Relaxed structures: Fm-3m Pd(111) on P4/mmm MnPt(101)

4 cells of Pd(111) on 1 of MnPt(101), with [10-1] along [1-1-1]; the film is strained by +2.5% and −3.3% in the plane and +0.7% along its normal. The learned potential PET-MAD placed the film on the substrate, for up to three pairs of terminations. DFT then relaxed up to 6 Å on each side of the interface, with the rest of the substrate held and the rest of the film rigid, and the same atoms of each slab alone.

The strained slab of Fm-3m Pd(111) alone (Pd24), relaxed in r2SCAN+rVV10:
24
Lattice="5.4112 0 0 2.4604 4.8195 0 0 0 25.6" pbc="T T F"
Pd 1.256 0.776 7.187
Pd 3.962 0.778 7.188
Pd 2.487 3.186 7.188
Pd 5.193 3.187 7.185
Pd 2.661 1.636 9.452
Pd 5.366 1.636 9.45
Pd 3.89 4.046 9.451
Pd 6.595 4.046 9.451
Pd 0.126 0.083 11.685
Pd 2.831 0.084 11.685
Pd 1.356 2.493 11.685
Pd 4.062 2.493 11.685
Pd 1.521 0.936 13.92
Pd 4.227 0.936 13.92
Pd 2.751 3.346 13.92
Pd 5.457 3.346 13.92
Pd 2.921 1.793 16.152
Pd 5.627 1.793 16.152
Pd 4.152 4.203 16.152
Pd 6.857 4.203 16.152
Pd 0.394 0.242 18.415
Pd 3.099 0.242 18.415
Pd 1.624 2.651 18.415
Pd 4.33 2.651 18.415
